Relaxed structures from a DFT study of these cases:
- tetrakis(dimethylamido)hafnium adsorbed on a full inhibitor layer of (dimethylamino)trimethylsilane (bound by SiMe3(NMe2) + H* → SiC3H9* + C2H7N; 3.4 per nm²) on amorphous InGaZnO4 with 6.9 OH per nm²
- the reaction O-H* + Hf(NMe2)4 → O-Hf(NMe2)3* + HNMe2 (Hf(NMe2)4 = tetrakis(dimethylamido)hafnium) at a full inhibitor layer of (dimethylamino)trimethylsilane (bound by SiMe3(NMe2) + H* → SiC3H9* + C2H7N; 3.4 per nm²) on amorphous InGaZnO4 with 6.9 OH per nm²
- the reaction O-[C3H9Si]* + Hf(NMe2)4 → O-Hf(NMe2)3* + [C3H9Si]NMe2 (Hf(NMe2)4 = tetrakis(dimethylamido)hafnium) at a full inhibitor layer of (dimethylamino)trimethylsilane (bound by SiMe3(NMe2) + H* → SiC3H9* + C2H7N; 3.4 per nm²) on amorphous InGaZnO4 with 6.9 OH per nm²
- tetrakis(dimethylamido)hafnium adsorbed on a full inhibitor layer of (dimethylamino)trimethylsilane (bound by SiMe3(NMe2) + H* → SiC3H9* + C2H7N; 3.4 per nm²), less one molecule per cell, on amorphous InGaZnO4 with 6.9 OH per nm²
- the reaction O-H* + Hf(NMe2)4 → O-Hf(NMe2)3* + HNMe2 (Hf(NMe2)4 = tetrakis(dimethylamido)hafnium) at a full inhibitor layer of (dimethylamino)trimethylsilane (bound by SiMe3(NMe2) + H* → SiC3H9* + C2H7N; 3.4 per nm²), less one molecule per cell, on amorphous InGaZnO4 with 6.9 OH per nm²
- the reaction O-[C3H9Si]* + Hf(NMe2)4 → O-Hf(NMe2)3* + [C3H9Si]NMe2 (Hf(NMe2)4 = tetrakis(dimethylamido)hafnium) at a full inhibitor layer of (dimethylamino)trimethylsilane (bound by SiMe3(NMe2) + H* → SiC3H9* + C2H7N; 3.4 per nm²), less one molecule per cell, on amorphous InGaZnO4 with 6.9 OH per nm²

They can include metastable forms and reference structures, such as a clean host or a free molecule. Learned potentials proposed many of the starting structures, and made any amorphous part.

A slab (C20Ga12H70HfIn12N4O55Si4Zn12), relaxed in r2SCAN+rVV10 with the first 49 atoms held:
190
Lattice="10.829 0 0 0.3179 10.7511 0 0 0 35" pbc="T T F"
H 6.159 1.301 6.038
H 9.985 6.903 6
O 6.706 1.677 6.732
H 1.831 8.44 6.737
O 10.09 6.826 6.95
O 8.868 9.608 7.05
H 6.772 5.285 7.134
O 2.513 8.651 7.381
H 3.297 10.146 7.561
Zn 3.717 7.121 7.902
Zn 6.086 3.032 8.03
O 6.423 4.947 7.963
O 2.601 5.678 8.016
In 7.698 0.346 8.124
Zn 0.766 6.134 8.088
Ga 9.493 8.29 8.071
O 3.888 10.652 8.162
O 5.386 7.717 8.442
O 4.489 2.702 9.114
O 0.259 7.92 9.051
O 1.716 3.176 9.243
Zn 1.709 9.127 9.236
Ga 4.83 9.322 9.173
O 7.258 2.042 9.269
In 2.622 1.39 9.402
H 9.552 5.044 9.396
O 10.501 5.272 9.447
O 6.345 10.305 9.376
O 8.415 7.617 9.45
In 3.377 4.463 9.578
In 6.727 6.307 9.645
O 9.246 10.389 9.787
O 0.994 0.127 9.881
O 3.435 8.629 10.243
In 5.629 1.426 10.6
O 8.09 4.944 10.619
O 4.987 5.459 10.582
Ga 10.218 0.599 10.681
O 9.913 2.411 10.734
Zn 8.079 2.971 10.749
In 10.23 7.105 10.838
In 7.68 9.351 10.783
In 0.573 3.853 10.89
O 3.678 0.929 11.12
O 2.184 5.177 11.183
Zn 4.381 7.154 11.381
O 6.287 7.765 11.385
O 6.467 2.804 11.964
Zn 2.419 8.977 11.968
O 0.558 8.515 11.875
O 6.58 0.07 11.981
O 1.535 2.354 12.101
O 10.397 5.542 12.209
Zn 5.694 4.577 12.27
Ga 8.676 4.987 12.442
O 9.947 0.35 12.517
O 8.751 8.323 12.458
Ga 2.893 1.192 12.854
O 3.302 7.321 12.9
Ga 7.097 7.56 13.099
Ga 10.259 9.343 13.068
O 8.901 3.307 13.201
O 7.181 5.731 13.218
In 2.319 5.414 13.266
O 3.073 10.103 13.32
In 10.744 2.181 13.435
In 6.542 1.234 13.622
O 4.276 4.61 13.617
O 4.452 1.648 13.867
Zn 4.112 8.601 14.149
O 6.016 8.471 14.272
O 1.632 1.331 14.425
O 0.935 4.031 14.502
Ga 4.728 3.244 14.73
O 1.372 6.522 14.829
O 10.786 9.614 14.804
O 6.598 2.936 15.021
Ga 8.409 3.356 15.01
O 7.418 0.002 15.105
Zn 1.867 10.291 15.136
H 1.87 7.277 15.224
O 9.72 2.083 15.438
O 9.133 4.939 15.543
O 8.382 7.9 15.592
Ga 0.229 5.312 15.746
O 2.82 8.642 15.652
Ga 7.034 9.151 15.684
Zn 9.22 0.28 15.764
H 5.124 5.653 15.94
In 1.496 2.555 16.07
H 4.005 0.486 16.214
O 3.542 3.345 16.174
Zn 10.333 8.405 16.229
H 3.522 4.238 16.54
Ga 8.576 6.367 16.595
H 3.138 8.617 16.561
H 5.037 7.186 16.772
H 5.4 1.294 16.931
C 4.856 6.116 16.897
O 10.406 6.67 16.948
O 1.378 0.658 16.972
H 3.777 6.002 17.061
C 4.48 0.751 17.165
O 0.885 4.214 17.213
O 6.201 9.081 17.282
H 0.528 0.395 17.357
O 10.062 10.004 17.364
H 6.316 3.199 17.625
H 3.812 1.425 17.696
O 7.492 5.958 17.916
H 2.732 9.557 18.201
Si 5.185 10.002 18.175
Si 5.972 5.546 18.301
H 3.62 8.011 18.325
H 7.925 1.313 18.52
C 5.92 3.695 18.515
C 3.614 9.062 18.616
H 4.915 3.303 18.683
H 1.362 6.808 18.824
H 9.578 1.805 18.865
H 9.184 3.989 18.869
Si 0.815 4.414 18.877
H 7.752 8.629 18.915
Si 9.75 10.133 18.988
H 2.825 5.854 19.129
C 8.782 1.121 19.172
H 1.21 1.974 19.188
H 2.717 2.874 19.321
H 6.542 3.407 19.368
C 1.761 5.94 19.353
C 9.894 4.531 19.495
H 9.552 5.565 19.534
H 9.214 7.809 19.462
C 8.647 8.742 19.527
C 1.652 2.896 19.571
H 3.479 9.063 19.7
H 1.27 10.675 19.73
H 6.443 0.398 19.785
H 5.594 7.46 19.831
C 5.859 10.543 19.835
C 5.574 6.373 19.922
H 0.902 8.96 19.909
C 0.485 9.967 19.996
H 8.499 1.392 20.192
H 4.76 0.399 20.307
H 1.672 6.127 20.428
H 4.612 6.083 20.351
H 9.829 4.113 20.504
H 6.052 9.696 20.496
H 6.351 6.091 20.639
H 8.342 8.864 20.569
H 1.574 2.871 20.661
H 4.604 2.972 20.914
H 11.071 10.125 21.052
H 2.904 7.884 21.63
H 3.476 4.108 21.672
H 8.537 6.789 21.725
C 4.213 3.327 21.878
H 6.805 2.537 22.072
H 4.577 8.248 22.068
H 3.688 2.477 22.343
H 8.247 5.153 22.323
C 3.607 7.953 22.475
C 8.324 6.2 22.628
N 5.264 3.839 22.723
H 7.28 8.697 22.834
C 6.284 2.848 22.992
H 1.677 6.141 22.951
H 3.247 8.765 23.126
N 3.707 6.698 23.185
H 9.194 6.295 23.296
N 7.105 6.628 23.274
H 5.866 1.941 23.454
H 7.039 3.245 23.682
Hf 5.381 5.632 23.665
C 2.432 6.293 23.739
C 7.146 8.015 23.688
H 6.207 8.303 24.181
H 2.526 5.348 24.286
H 2.027 7.04 24.439
H 7.961 8.211 24.401
H 4.052 3.523 25.401
N 5.332 5.169 25.656
C 4.545 4.083 26.2
H 6.632 6.698 26.276
C 6.034 5.887 26.697
H 5.17 3.372 26.763
H 3.766 4.443 26.89
H 6.718 5.229 27.256
H 5.34 6.328 27.43

A slab (C20Ga12H70HfIn12N4O55Si4Zn12), relaxed in r2SCAN+rVV10 with the first 49 atoms held:
190
Lattice="10.829 0 0 0.3179 10.7511 0 0 0 35" pbc="T T F"
H 6.159 1.301 6.038
H 9.985 6.903 6
O 6.706 1.677 6.732
H 1.831 8.44 6.737
O 10.09 6.826 6.95
O 8.868 9.608 7.05
H 6.772 5.285 7.134
O 2.513 8.651 7.381
H 3.297 10.146 7.561
Zn 3.717 7.121 7.902
Zn 6.086 3.032 8.03
O 6.423 4.947 7.963
O 2.601 5.678 8.016
In 7.698 0.346 8.124
Zn 0.766 6.134 8.088
Ga 9.493 8.29 8.071
O 3.888 10.652 8.162
O 5.386 7.717 8.442
O 4.489 2.702 9.114
O 0.259 7.92 9.051
O 1.716 3.176 9.243
Zn 1.709 9.127 9.236
Ga 4.83 9.322 9.173
O 7.258 2.042 9.269
In 2.622 1.39 9.402
H 9.552 5.044 9.396
O 10.501 5.272 9.447
O 6.345 10.305 9.376
O 8.415 7.617 9.45
In 3.377 4.463 9.578
In 6.727 6.307 9.645
O 9.246 10.389 9.787
O 0.994 0.127 9.881
O 3.435 8.629 10.243
In 5.629 1.426 10.6
O 8.09 4.944 10.619
O 4.987 5.459 10.582
Ga 10.218 0.599 10.681
O 9.913 2.411 10.734
Zn 8.079 2.971 10.749
In 10.23 7.105 10.838
In 7.68 9.351 10.783
In 0.573 3.853 10.89
O 3.678 0.929 11.12
O 2.184 5.177 11.183
Zn 4.381 7.154 11.381
O 6.287 7.765 11.385
O 6.467 2.804 11.964
Zn 2.419 8.977 11.968
O 0.558 8.514 11.877
O 6.581 0.071 11.979
O 1.535 2.355 12.105
O 10.397 5.541 12.209
Zn 5.693 4.577 12.271
Ga 8.676 4.987 12.441
O 9.948 0.351 12.517
O 8.751 8.324 12.457
Ga 2.891 1.192 12.854
O 3.303 7.321 12.9
Ga 7.098 7.56 13.1
Ga 10.259 9.344 13.07
O 8.902 3.307 13.2
O 7.18 5.73 13.218
In 2.318 5.416 13.265
O 3.065 10.105 13.32
In 10.746 2.181 13.439
In 6.542 1.234 13.62
O 4.274 4.609 13.617
O 4.453 1.646 13.864
Zn 4.108 8.607 14.149
O 6.012 8.475 14.267
O 1.635 1.336 14.434
O 0.934 4.033 14.505
Ga 4.724 3.241 14.727
O 1.364 6.529 14.821
O 10.782 9.621 14.807
O 6.597 2.938 15.014
Ga 8.408 3.356 15.007
O 7.417 0.003 15.103
Zn 1.861 10.298 15.144
H 1.861 7.285 15.215
O 9.718 2.085 15.44
O 9.131 4.937 15.546
O 8.377 7.893 15.572
O 2.813 8.648 15.648
Ga 0.227 5.318 15.743
Ga 7.034 9.15 15.677
Zn 9.214 0.285 15.774
H 5.137 5.638 15.937
In 1.495 2.564 16.078
H 3.989 0.466 16.214
O 3.546 3.336 16.178
Zn 10.322 8.41 16.227
H 3.531 4.227 16.549
Ga 8.571 6.368 16.59
H 3.13 8.619 16.558
H 5.052 7.165 16.781
H 5.381 1.276 16.933
C 4.867 6.094 16.897
O 10.399 6.674 16.942
O 1.365 0.671 16.986
H 3.787 5.981 17.055
C 4.466 0.726 17.166
O 0.901 4.236 17.215
O 6.215 9.068 17.279
H 0.515 0.417 17.375
O 10.038 9.999 17.37
H 6.363 3.194 17.526
H 3.795 1.393 17.704
O 7.494 5.973 17.923
H 3.624 7.977 18.243
H 2.734 9.524 18.218
Si 5.185 9.976 18.169
Si 5.987 5.507 18.291
C 5.982 3.65 18.444
H 7.896 1.28 18.537
H 4.995 3.223 18.628
C 3.624 9.01 18.591
H 9.223 3.949 18.85
H 1.264 6.888 18.784
H 9.536 1.788 18.932
Si 0.832 4.471 18.875
H 7.79 8.561 18.88
Si 9.735 10.112 18.998
H 2.769 6.008 19.093
C 8.741 1.087 19.204
H 1.335 2.061 19.312
H 2.809 3.027 19.298
H 6.638 3.348 19.265
C 1.705 6.048 19.323
C 9.905 4.511 19.489
H 9.523 5.531 19.531
H 9.242 7.778 19.505
C 8.654 8.7 19.532
C 1.759 3.024 19.605
H 1.271 10.679 19.627
H 3.509 8.95 19.675
H 6.354 0.456 19.804
C 5.836 10.512 19.837
C 5.56 6.271 19.94
H 5.575 7.362 19.886
H 0.91 8.983 19.946
C 0.497 9.994 19.975
H 8.428 1.329 20.223
H 4.688 0.269 20.341
H 4.59 5.96 20.334
H 1.613 6.246 20.396
H 9.843 4.083 20.494
H 6.122 9.663 20.461
H 8.29 8.832 20.554
H 1.742 3.074 20.697
H 6.324 5.965 20.661
H 4.844 3.001 20.902
H 11.122 10.233 21.023
H 3.689 2.04 21.835
H 7.228 3.185 21.806
H 3.091 8.911 21.793
C 4.545 2.712 21.919
H 4.76 8.417 22.11
H 9.377 9.427 22.347
H 4.209 3.63 22.429
N 5.623 2.069 22.633
C 3.861 8.829 22.576
H 8.733 0.385 22.658
C 6.776 2.931 22.778
H 1.854 0.132 22.948
H 7.61 7.74 22.97
C 8.942 10.13 23.07
N 4.127 10.111 23.187
H 6.518 3.878 23.277
H 3.492 8.091 23.307
N 7.554 9.833 23.336
H 7.55 2.447 23.385
Hf 5.598 0.27 23.572
C 2.919 10.695 23.735
C 7.367 8.461 23.767
H 9.556 10.069 23.983
H 6.324 8.28 24.056
H 2.815 0.902 24.222
H 2.447 10.044 24.487
H 7.993 8.213 24.639
H 4.576 2.636 25.208
N 5.603 0.835 25.535
C 4.973 2.038 26.033
H 6.993 9.916 26.229
C 6.19 0.067 26.612
H 5.686 2.669 26.586
H 4.142 1.815 26.721
H 6.953 0.646 27.155
H 5.755 10.505 27.351

A slab (C20Ga12H70HfIn12N4O55Si4Zn12), relaxed in r2SCAN+rVV10 with the first 49 atoms held:
190
Lattice="10.829 0 0 0.3179 10.7511 0 0 0 35" pbc="T T F"
H 6.159 1.301 6.038
H 9.985 6.903 6
O 6.706 1.677 6.732
H 1.831 8.44 6.737
O 10.09 6.826 6.95
O 8.868 9.608 7.05
H 6.772 5.285 7.134
O 2.513 8.651 7.381
H 3.297 10.146 7.561
Zn 3.717 7.121 7.902
Zn 6.086 3.032 8.03
O 6.423 4.947 7.963
O 2.601 5.678 8.016
In 7.698 0.346 8.124
Zn 0.766 6.134 8.088
Ga 9.493 8.29 8.071
O 3.888 10.652 8.162
O 5.386 7.717 8.442
O 4.489 2.702 9.114
O 0.259 7.92 9.051
O 1.716 3.176 9.243
Zn 1.709 9.127 9.236
Ga 4.83 9.322 9.173
O 7.258 2.042 9.269
In 2.622 1.39 9.402
H 9.552 5.044 9.396
O 10.501 5.272 9.447
O 6.345 10.305 9.376
O 8.415 7.617 9.45
In 3.377 4.463 9.578
In 6.727 6.307 9.645
O 9.246 10.389 9.787
O 0.994 0.127 9.881
O 3.435 8.629 10.243
In 5.629 1.426 10.6
O 8.09 4.944 10.619
O 4.987 5.459 10.582
Ga 10.218 0.599 10.681
O 9.913 2.411 10.734
Zn 8.079 2.971 10.749
In 10.23 7.105 10.838
In 7.68 9.351 10.783
In 0.573 3.853 10.89
O 3.678 0.929 11.12
O 2.184 5.177 11.183
Zn 4.381 7.154 11.381
O 6.287 7.765 11.385
O 6.467 2.804 11.964
Zn 2.419 8.977 11.968
O 0.558 8.514 11.876
O 6.578 0.069 11.981
O 1.536 2.353 12.103
O 10.399 5.54 12.208
Zn 5.693 4.578 12.271
Ga 8.677 4.985 12.441
O 9.948 0.35 12.518
O 8.752 8.322 12.457
Ga 2.893 1.191 12.853
O 3.302 7.319 12.9
Ga 7.099 7.559 13.098
Ga 10.26 9.344 13.07
O 8.903 3.306 13.199
O 7.183 5.73 13.218
In 2.314 5.416 13.266
O 3.072 10.103 13.32
In 10.747 2.183 13.437
In 6.539 1.231 13.622
O 4.274 4.611 13.616
O 4.451 1.65 13.864
Zn 4.111 8.603 14.147
O 6.014 8.469 14.268
O 1.633 1.331 14.428
O 0.938 4.033 14.502
Ga 4.728 3.244 14.728
O 1.344 6.541 14.811
O 10.781 9.617 14.808
O 6.598 2.937 15.016
Ga 8.408 3.356 15.007
O 7.411 0.002 15.109
Zn 1.864 10.291 15.14
H 1.857 7.281 15.216
O 9.717 2.083 15.438
O 9.135 4.939 15.538
O 8.378 7.9 15.587
O 2.814 8.64 15.65
Ga 0.228 5.316 15.742
Ga 7.028 9.148 15.682
Zn 9.214 0.282 15.77
H 5.096 5.65 15.939
In 1.501 2.557 16.071
H 4.005 0.485 16.207
O 3.548 3.341 16.177
Zn 10.328 8.406 16.23
H 3.527 4.235 16.541
Ga 8.571 6.365 16.587
H 3.135 8.611 16.557
H 5.017 7.179 16.777
H 5.402 1.287 16.926
C 4.834 6.109 16.9
O 10.398 6.67 16.949
O 1.371 0.662 16.978
H 3.756 5.995 17.07
C 4.479 0.748 17.159
O 0.903 4.227 17.207
O 6.181 9.069 17.271
H 0.518 0.403 17.359
O 10.056 10.008 17.372
H 6.308 3.187 17.633
H 3.813 1.428 17.687
O 7.477 5.951 17.898
H 2.721 9.562 18.189
Si 5.176 9.997 18.168
Si 5.961 5.539 18.296
H 3.602 8.013 18.333
C 5.917 3.689 18.523
H 7.95 1.325 18.581
C 3.599 9.068 18.614
H 4.915 3.295 18.703
H 9.195 3.948 18.822
H 1.353 6.808 18.814
Si 0.815 4.415 18.87
H 7.742 8.612 18.898
H 9.601 1.778 18.987
Si 9.748 10.105 18.998
C 8.79 1.09 19.24
H 1.216 1.975 19.196
H 2.81 5.867 19.184
H 2.722 2.879 19.307
H 6.547 3.411 19.374
C 1.737 5.949 19.368
H 9.204 7.772 19.415
C 9.882 4.508 19.458
H 9.521 5.535 19.481
C 8.64 8.706 19.508
C 1.659 2.901 19.567
H 3.461 9.081 19.697
H 6.449 0.375 19.772
H 5.543 7.458 19.812
C 5.859 10.531 19.826
H 1.258 10.644 19.765
C 5.564 6.372 19.914
H 0.91 8.919 19.885
C 0.482 9.917 20.005
H 4.768 0.395 20.301
H 8.488 1.313 20.267
H 1.606 6.149 20.437
H 4.618 6.054 20.359
H 9.802 4.095 20.469
H 6.046 9.68 20.485
H 6.359 6.125 20.624
H 8.34 8.801 20.555
H 1.592 2.886 20.658
H 4.567 2.975 20.949
H 11.06 10.037 21.064
H 3.481 4.164 21.687
H 8.563 6.651 21.665
H 3.052 7.917 21.664
C 4.176 3.35 21.905
H 6.717 2.433 22.136
H 4.729 8.238 22.124
H 8.197 5.014 22.218
H 3.604 2.524 22.362
C 3.745 7.973 22.518
C 8.351 6.042 22.556
N 5.237 3.812 22.767
H 7.458 8.585 22.884
H 1.757 6.223 22.991
C 6.208 2.777 23.05
H 9.252 6.061 23.188
N 3.8 6.721 23.237
H 3.399 8.801 23.159
N 7.186 6.515 23.266
H 5.743 1.893 23.516
H 6.977 3.142 23.741
Hf 5.435 5.596 23.712
C 7.317 7.883 23.721
C 2.511 6.355 23.784
H 2.572 5.41 24.335
H 6.414 8.204 24.258
H 8.168 8.012 24.408
H 2.123 7.115 24.48
H 3.996 3.61 25.47
N 5.414 5.142 25.707
C 4.543 4.129 26.262
H 6.874 6.532 26.297
C 6.208 5.782 26.732
H 5.112 3.367 26.819
H 3.804 4.553 26.96
H 6.837 5.056 27.272
H 5.58 6.286 27.484

A slab (C12Ga12H46In12O55Si4Zn12), relaxed in r2SCAN+rVV10 with the first 49 atoms held:
153
Lattice="10.829 0 0 0.3179 10.7511 0 0 0 30" pbc="T T F"
H 6.159 1.301 6.038
H 9.985 6.903 6
O 6.706 1.677 6.732
H 1.831 8.44 6.737
O 10.09 6.826 6.95
O 8.868 9.608 7.05
H 6.772 5.285 7.134
O 2.513 8.651 7.381
H 3.297 10.146 7.561
Zn 3.717 7.121 7.902
Zn 6.086 3.032 8.03
O 6.423 4.947 7.963
O 2.601 5.678 8.016
In 7.698 0.346 8.124
Zn 0.766 6.134 8.088
Ga 9.493 8.29 8.071
O 3.888 10.652 8.162
O 5.386 7.717 8.442
O 4.489 2.702 9.114
O 0.259 7.92 9.051
O 1.716 3.176 9.243
Zn 1.709 9.127 9.236
Ga 4.83 9.322 9.173
O 7.258 2.042 9.269
In 2.622 1.39 9.402
H 9.552 5.044 9.396
O 10.501 5.272 9.447
O 6.345 10.305 9.376
O 8.415 7.617 9.45
In 3.377 4.463 9.578
In 6.727 6.307 9.645
O 9.246 10.389 9.787
O 0.994 0.127 9.881
O 3.435 8.629 10.243
In 5.629 1.426 10.6
O 8.09 4.944 10.619
O 4.987 5.459 10.582
Ga 10.218 0.599 10.681
O 9.913 2.411 10.734
Zn 8.079 2.971 10.749
In 10.23 7.105 10.838
In 7.68 9.351 10.783
In 0.573 3.853 10.89
O 3.678 0.929 11.12
O 2.184 5.177 11.183
Zn 4.381 7.154 11.381
O 6.287 7.765 11.385
O 6.467 2.804 11.964
Zn 2.419 8.977 11.968
O 0.558 8.514 11.876
O 6.579 0.07 11.98
O 1.534 2.352 12.101
O 10.397 5.541 12.209
Zn 5.693 4.578 12.269
Ga 8.675 4.987 12.442
O 9.948 0.351 12.517
O 8.75 8.324 12.458
Ga 2.892 1.192 12.854
O 3.303 7.321 12.901
Ga 7.097 7.561 13.1
Ga 10.259 9.344 13.068
O 8.9 3.304 13.197
O 7.18 5.731 13.217
In 2.318 5.416 13.265
O 3.067 10.104 13.321
In 10.746 2.182 13.437
In 6.542 1.237 13.618
O 4.276 4.613 13.617
O 4.452 1.65 13.865
Zn 4.108 8.605 14.15
O 6.012 8.473 14.27
O 1.634 1.334 14.431
O 0.937 4.034 14.501
Ga 4.727 3.245 14.728
O 1.363 6.531 14.821
O 10.784 9.617 14.805
O 6.597 2.936 15.022
Ga 8.407 3.355 15.006
O 7.416 0.005 15.101
Zn 1.862 10.296 15.143
H 1.862 7.283 15.22
O 9.719 2.086 15.437
O 9.135 4.939 15.531
O 8.374 7.895 15.579
Ga 0.227 5.317 15.74
O 2.818 8.649 15.656
Ga 7.032 9.153 15.679
Zn 9.216 0.284 15.764
H 5.119 5.648 15.954
In 1.501 2.564 16.072
H 3.993 0.478 16.205
O 3.547 3.347 16.176
Zn 10.322 8.405 16.223
H 3.529 4.24 16.542
Ga 8.567 6.363 16.582
H 3.137 8.622 16.564
H 5.035 7.182 16.783
H 5.398 1.285 16.9
C 4.849 6.113 16.91
O 10.394 6.67 16.942
O 1.37 0.67 16.982
C 4.479 0.747 17.148
H 3.77 6.002 17.07
O 0.899 4.23 17.21
O 6.214 9.083 17.283
H 0.518 0.415 17.366
O 10.042 9.999 17.361
H 3.82 1.428 17.683
H 6.239 3.173 17.669
O 7.487 5.928 17.899
H 2.743 9.565 18.221
Si 5.195 10.009 18.17
Si 5.968 5.543 18.311
H 3.629 8.019 18.319
H 7.943 1.337 18.504
C 5.899 3.697 18.566
C 3.628 9.065 18.625
H 4.903 3.321 18.805
H 9.217 3.972 18.841
H 1.306 6.863 18.758
H 9.597 1.79 18.892
Si 0.833 4.457 18.871
H 7.745 8.618 18.939
Si 9.738 10.127 18.986
H 2.793 5.966 19.112
C 8.78 1.119 19.173
H 1.341 2.038 19.24
H 2.802 3.015 19.319
C 1.724 6.025 19.319
H 6.566 3.422 19.388
H 9.227 7.795 19.418
C 9.906 4.523 19.482
H 9.541 5.549 19.522
C 8.654 8.721 19.53
C 1.743 2.992 19.59
H 3.504 9.053 19.71
H 1.251 10.705 19.703
H 6.466 0.409 19.753
H 5.598 7.477 19.826
C 5.874 10.57 19.818
C 5.589 6.392 19.928
H 0.914 8.986 19.903
C 0.481 9.985 19.984
H 8.48 1.385 20.189
H 4.785 0.448 20.276
H 4.632 6.097 20.363
H 1.611 6.241 20.385
H 9.834 4.096 20.486
H 6.055 9.734 20.497
H 6.375 6.123 20.64
H 8.379 8.807 20.584
H 1.685 2.994 20.682
H 11.072 10.151 21.04

A slab (C12Ga12H46In12O55Si4Zn12), relaxed in r2SCAN+rVV10 with the first 49 atoms held:
153
Lattice="10.829 0 0 0.3179 10.7511 0 0 0 30" pbc="T T F"
H 6.159 1.301 6.038
H 9.985 6.903 6
O 6.706 1.677 6.732
H 1.831 8.44 6.737
O 10.09 6.826 6.95
O 8.868 9.608 7.05
H 6.772 5.285 7.134
O 2.513 8.651 7.381
H 3.297 10.146 7.561
Zn 3.717 7.121 7.902
Zn 6.086 3.032 8.03
O 6.423 4.947 7.963
O 2.601 5.678 8.016
In 7.698 0.346 8.124
Zn 0.766 6.134 8.088
Ga 9.493 8.29 8.071
O 3.888 10.652 8.162
O 5.386 7.717 8.442
O 4.489 2.702 9.114
O 0.259 7.92 9.051
O 1.716 3.176 9.243
Zn 1.709 9.127 9.236
Ga 4.83 9.322 9.173
O 7.258 2.042 9.269
In 2.622 1.39 9.402
H 9.552 5.044 9.396
O 10.501 5.272 9.447
O 6.345 10.305 9.376
O 8.415 7.617 9.45
In 3.377 4.463 9.578
In 6.727 6.307 9.645
O 9.246 10.389 9.787
O 0.994 0.127 9.881
O 3.435 8.629 10.243
In 5.629 1.426 10.6
O 8.09 4.944 10.619
O 4.987 5.459 10.582
Ga 10.218 0.599 10.681
O 9.913 2.411 10.734
Zn 8.079 2.971 10.749
In 10.23 7.105 10.838
In 7.68 9.351 10.783
In 0.573 3.853 10.89
O 3.678 0.929 11.12
O 2.184 5.177 11.183
Zn 4.381 7.154 11.381
O 6.287 7.765 11.385
O 6.467 2.804 11.964
Zn 2.419 8.977 11.968
O 0.558 8.514 11.874
O 6.579 0.071 11.979
O 1.536 2.354 12.102
O 10.396 5.542 12.211
Zn 5.692 4.578 12.269
Ga 8.674 4.987 12.443
O 9.949 0.351 12.516
O 8.75 8.324 12.457
Ga 2.892 1.193 12.853
O 3.302 7.322 12.901
Ga 7.097 7.561 13.101
Ga 10.258 9.344 13.065
O 8.897 3.302 13.195
O 7.177 5.731 13.215
In 2.319 5.417 13.265
O 3.066 10.105 13.321
In 10.745 2.184 13.435
In 6.541 1.237 13.618
O 4.274 4.609 13.616
O 4.451 1.649 13.867
Zn 4.108 8.605 14.15
O 6.012 8.479 14.268
O 1.633 1.336 14.431
O 0.938 4.031 14.5
Ga 4.724 3.244 14.73
O 1.374 6.52 14.834
O 10.788 9.612 14.8
O 6.595 2.936 15.022
Ga 8.405 3.353 15.005
O 7.425 0.003 15.094
Zn 1.862 10.296 15.14
H 1.867 7.278 15.229
O 9.721 2.085 15.433
O 9.128 4.944 15.515
O 8.371 7.886 15.57
Ga 0.219 5.31 15.735
O 2.818 8.648 15.656
Ga 7.039 9.155 15.676
Zn 9.225 0.282 15.76
H 5.188 5.638 15.939
In 1.493 2.562 16.075
H 4.007 0.474 16.196
O 3.54 3.352 16.178
Zn 10.324 8.396 16.212
H 3.528 4.247 16.54
Ga 8.567 6.358 16.581
H 3.138 8.624 16.564
H 5.086 7.184 16.745
H 5.422 1.278 16.876
C 4.895 6.117 16.881
O 10.394 6.667 16.938
O 1.385 0.665 16.979
H 3.812 6.013 17.01
C 4.501 0.747 17.134
O 0.854 4.211 17.214
O 6.234 9.087 17.287
H 0.543 0.409 17.383
O 10.042 9.986 17.35
H 3.85 1.437 17.666
H 6.173 3.166 17.705
O 7.512 5.9 17.913
H 2.761 9.564 18.224
Si 5.213 10.016 18.168
Si 5.979 5.554 18.313
H 3.661 8.024 18.294
H 7.895 1.302 18.448
C 5.87 3.716 18.599
C 3.651 9.066 18.617
H 9.555 1.815 18.723
H 1.356 6.873 18.686
H 4.871 3.373 18.875
Si 0.854 4.477 18.871
H 2.844 5.957 18.98
H 7.757 8.643 18.967
Si 9.744 10.154 18.971
C 8.767 1.148 19.09
H 2.733 2.865 19.101
H 9.263 3.926 19.053
C 1.789 6.04 19.242
H 6.552 3.439 19.408
H 1.201 2.084 19.474
H 9.56 5.583 19.519
H 9.237 7.834 19.476
C 1.765 3.011 19.588
C 9.966 4.574 19.576
C 8.664 8.762 19.558
H 1.276 10.726 19.648
H 3.531 9.033 19.702
H 6.469 0.428 19.767
H 5.67 7.521 19.793
C 5.876 10.589 19.819
C 5.601 6.439 19.911
H 0.908 9.024 19.904
C 0.494 10.033 19.962
H 8.509 1.478 20.099
H 4.779 0.47 20.259
H 4.619 6.203 20.325
H 1.738 6.279 20.308
H 6.044 9.758 20.507
H 9.978 4.269 20.627
H 6.355 6.141 20.645
H 8.385 8.881 20.609
H 1.953 3.154 20.655
H 11.103 10.235 21.015
